Relaxed structures: F-43m BN(110) on Pnma Ba3GeO(010)

6 cells of BN(110) on 1 of Ba3GeO(010), with [001] along [001]; the film is strained by +4.0% and −1.0% in the plane and −0.5% along its normal. The learned potential PET-MAD placed the film on the substrate, for up to three pairs of terminations. DFT then relaxed up to 6 Å on each side of the interface, with the rest of the substrate held and the rest of the film rigid, and the same atoms of each slab alone.

The interface (66 B, 30 Ba, 10 Ge, 66 N and 10 O atoms), relaxed in r2SCAN+rVV10:
182
Lattice="7.5074 0 0 0 7.5859 0 0 0 53.76" pbc="T T F"
O 4.145 3.684 6.503
Ba 5.199 1.669 6.565
Ba 5.694 5.381 6.672
Ba 2.91 3.92 8.643
Ba 0.664 0.147 8.823
Ge 7.208 3.423 8.801
Ge 3.862 7.307 8.899
Ba 5.843 5.399 11.03
Ba 5.333 1.646 11.055
O 0.057 7.572 11.385
O 3.684 3.782 11.479
Ba 1.61 2.164 11.875
Ba 2.143 5.957 11.875
Ge 3.682 0.236 14.148
Ba 4.296 3.687 14.148
Ge 0.071 4.029 14.148
Ba 6.965 7.48 14.148
Ba 1.61 2.164 16.421
Ba 2.143 5.957 16.421
O 0 0 16.823
O 3.754 3.793 16.823
Ba 5.364 1.629 17.226
Ba 5.897 5.422 17.226
Ba 0.542 0.106 19.498
Ge 7.436 3.557 19.498
Ba 3.212 3.899 19.498
Ge 3.825 7.35 19.498
Ba 5.364 1.629 21.771
Ba 5.897 5.422 21.771
O 0 0 22.173
O 3.754 3.793 22.173
Ba 1.61 2.164 22.576
Ba 2.143 5.957 22.576
Ge 3.682 0.236 24.849
Ba 4.296 3.687 24.849
Ge 0.071 4.029 24.849
Ba 6.965 7.48 24.849
Ba 1.61 2.164 27.121
Ba 2.143 5.957 27.121
O 3.722 3.803 27.382
O 0.035 0.018 27.636
Ba 5.742 5.451 27.947
Ba 5.279 1.725 27.965
Ba 0.651 0.139 30.108
Ge 3.795 7.337 30.096
Ge 7.16 3.486 30.244
Ba 2.68 3.994 31.029
Ba 5.771 5.578 32.21
Ba 5.372 1.677 32.361
O 4.352 3.782 33.201
B 3.679 3.76 34.45
N 6.731 7.538 34.632
N 2.881 2.46 34.652
N 6.735 2.475 34.68
N 2.866 5.04 34.656
N 6.745 5.015 34.686
N 2.91 7.543 34.695
B 3.569 1.229 34.888
B 7.422 1.222 34.916
B 7.428 3.742 34.891
B 3.569 6.268 34.867
B 7.424 6.274 34.925
N 4.769 6.271 35.845
N 1.022 1.217 35.903
N 4.77 1.221 35.852
B 1.951 2.49 35.853
B 5.66 2.506 35.863
N 1.032 3.745 35.889
N 4.778 3.748 35.873
B 1.947 5.006 35.856
B 5.659 4.988 35.864
N 1.021 6.281 35.91
B 1.921 7.542 35.883
B 5.659 7.538 35.857
B 3.826 3.75 37.146
B 0.048 1.224 37.206
B 3.796 1.224 37.201
N 2.88 2.485 37.183
N 6.626 2.48 37.19
B 0.051 3.745 37.203
N 2.877 5.012 37.182
N 6.628 5.013 37.191
B 0.045 6.273 37.21
B 3.798 6.27 37.197
N 2.874 7.54 37.194
N 6.619 7.542 37.178
N 1.001 1.219 38.446
N 4.754 1.219 38.446
B 1.939 2.483 38.446
B 5.693 2.483 38.446
N 1.001 3.747 38.446
N 4.754 3.747 38.446
B 1.939 5.012 38.446
B 5.693 5.012 38.446
N 1.001 6.276 38.446
N 4.754 6.276 38.446
B 1.939 7.54 38.446
B 5.693 7.54 38.446
B 0.062 1.219 39.716
B 3.816 1.219 39.716
N 2.877 2.483 39.716
N 6.631 2.483 39.716
B 0.062 3.747 39.716
B 3.816 3.747 39.716
N 2.877 5.012 39.716
N 6.631 5.012 39.716
B 0.062 6.276 39.716
B 3.816 6.276 39.716
N 2.877 7.54 39.716
N 6.631 7.54 39.716
N 1.001 1.219 40.986
N 4.754 1.219 40.986
B 1.939 2.483 40.986
B 5.693 2.483 40.986
N 1.001 3.747 40.986
N 4.754 3.747 40.986
B 1.939 5.012 40.986
B 5.693 5.012 40.986
N 1.001 6.276 40.986
N 4.754 6.276 40.986
B 1.939 7.54 40.986
B 5.693 7.54 40.986
B 0.062 1.219 42.256
B 3.816 1.219 42.256
N 2.877 2.483 42.256
N 6.631 2.483 42.256
B 0.062 3.747 42.256
B 3.816 3.747 42.256
N 2.877 5.012 42.256
N 6.631 5.012 42.256
B 0.062 6.276 42.256
B 3.816 6.276 42.256
N 2.877 7.54 42.256
N 6.631 7.54 42.256
N 1.001 1.219 43.526
N 4.754 1.219 43.526
B 1.939 2.483 43.526
B 5.693 2.483 43.526
N 1.001 3.747 43.526
N 4.754 3.747 43.526
B 1.939 5.012 43.526
B 5.693 5.012 43.526
N 1.001 6.276 43.526
N 4.754 6.276 43.526
B 1.939 7.54 43.526
B 5.693 7.54 43.526
B 0.056 1.22 44.765
B 3.81 1.22 44.765
N 2.876 2.484 44.781
N 6.63 2.484 44.781
B 0.056 3.748 44.765
B 3.81 3.748 44.765
N 2.876 5.012 44.781
N 6.63 5.012 44.781
B 0.056 6.277 44.765
B 3.81 6.277 44.765
N 2.876 7.541 44.781
N 6.63 7.541 44.781
N 1.029 1.223 46.097
N 4.783 1.223 46.097
B 1.932 2.487 46.111
B 5.686 2.487 46.111
N 1.029 3.751 46.097
N 4.783 3.751 46.097
B 1.932 5.015 46.111
B 5.686 5.015 46.111
N 1.029 6.28 46.097
N 4.783 6.28 46.097
B 1.932 7.544 46.111
B 5.686 7.544 46.111
B 3.624 1.224 47.076
B 7.378 1.224 47.076
B 3.624 3.753 47.076
B 7.378 3.753 47.076
B 3.624 6.282 47.076
B 7.378 6.282 47.076
N 2.95 2.489 47.288
N 6.703 2.489 47.288
N 2.95 5.017 47.288
N 6.703 5.017 47.288
N 2.95 7.546 47.288
N 6.703 7.546 47.288

The strained slab of F-43m BN(110) alone (66 B and 66 N atoms), relaxed in r2SCAN+rVV10:
132
Lattice="7.5074 0 0 0 7.5859 0 0 0 25.92" pbc="T T F"
N 2.964 2.47 6.654
N 6.719 2.471 6.66
N 2.965 5 6.655
N 6.718 5.002 6.654
N 2.963 7.53 6.655
N 6.717 7.532 6.661
B 3.647 1.207 6.853
B 7.4 1.208 6.859
B 3.646 3.735 6.851
B 7.395 3.738 6.853
B 3.646 6.266 6.85
B 7.396 6.266 6.854
N 1.042 1.208 7.846
N 4.795 1.206 7.842
B 1.942 2.471 7.824
B 5.693 2.47 7.827
N 1.04 3.737 7.839
N 4.794 3.74 7.845
B 1.945 4.999 7.825
B 5.695 5.004 7.822
N 1.044 6.264 7.838
N 4.794 6.267 7.842
B 1.941 7.532 7.823
B 5.695 7.531 7.83
B 0.068 1.205 9.172
B 3.822 1.204 9.17
N 2.891 2.469 9.165
N 6.644 2.469 9.166
B 0.068 3.733 9.173
B 3.822 3.731 9.177
N 2.893 4.995 9.165
N 6.645 5.001 9.162
B 0.069 6.267 9.171
B 3.822 6.261 9.174
N 2.891 7.525 9.162
N 6.645 7.529 9.167
N 1.019 1.205 10.422
N 4.773 1.205 10.422
B 1.957 2.469 10.422
B 5.711 2.469 10.422
N 1.019 3.733 10.422
N 4.773 3.733 10.422
B 1.957 4.998 10.422
B 5.711 4.998 10.422
N 1.019 6.262 10.422
N 4.773 6.262 10.422
B 1.957 7.526 10.422
B 5.711 7.526 10.422
B 0.081 1.205 11.692
B 3.834 1.205 11.692
N 2.896 2.469 11.692
N 6.65 2.469 11.692
B 0.081 3.733 11.692
B 3.834 3.733 11.692
N 2.896 4.998 11.692
N 6.65 4.998 11.692
B 0.081 6.262 11.692
B 3.834 6.262 11.692
N 2.896 7.526 11.692
N 6.65 7.526 11.692
N 1.019 1.205 12.962
N 4.773 1.205 12.962
B 1.957 2.469 12.962
B 5.711 2.469 12.962
N 1.019 3.733 12.962
N 4.773 3.733 12.962
B 1.957 4.998 12.962
B 5.711 4.998 12.962
N 1.019 6.262 12.962
N 4.773 6.262 12.962
B 1.957 7.526 12.962
B 5.711 7.526 12.962
B 0.081 1.205 14.232
B 3.834 1.205 14.232
N 2.896 2.469 14.232
N 6.65 2.469 14.232
B 0.081 3.733 14.232
B 3.834 3.733 14.232
N 2.896 4.998 14.232
N 6.65 4.998 14.232
B 0.081 6.262 14.232
B 3.834 6.262 14.232
N 2.896 7.526 14.232
N 6.65 7.526 14.232
N 1.019 1.205 15.502
N 4.773 1.205 15.502
B 1.957 2.469 15.502
B 5.711 2.469 15.502
N 1.019 3.733 15.502
N 4.773 3.733 15.502
B 1.957 4.998 15.502
B 5.711 4.998 15.502
N 1.019 6.262 15.502
N 4.773 6.262 15.502
B 1.957 7.526 15.502
B 5.711 7.526 15.502
B 0.075 1.206 16.741
B 3.828 1.206 16.741
B 0.075 3.734 16.741
B 3.828 3.734 16.741
B 0.075 6.263 16.741
B 3.828 6.263 16.741
N 2.894 2.47 16.757
N 6.648 2.47 16.757
N 2.894 4.998 16.757
N 6.648 4.998 16.757
N 2.894 7.527 16.757
N 6.648 7.527 16.757
N 1.047 1.209 18.073
N 4.801 1.209 18.073
B 1.951 2.473 18.087
B 5.704 2.473 18.087
N 1.047 3.737 18.073
N 4.801 3.737 18.073
B 1.951 5.001 18.087
B 5.704 5.001 18.087
N 1.047 6.266 18.073
N 4.801 6.266 18.073
B 1.951 7.53 18.087
B 5.704 7.53 18.087
B 3.642 1.21 19.052
B 7.396 1.21 19.052
B 3.642 3.739 19.052
B 7.396 3.739 19.052
B 3.642 6.268 19.052
B 7.396 6.268 19.052
N 2.968 2.475 19.264
N 6.722 2.475 19.264
N 2.968 5.003 19.264
N 6.722 5.003 19.264
N 2.968 7.532 19.264
N 6.722 7.532 19.264
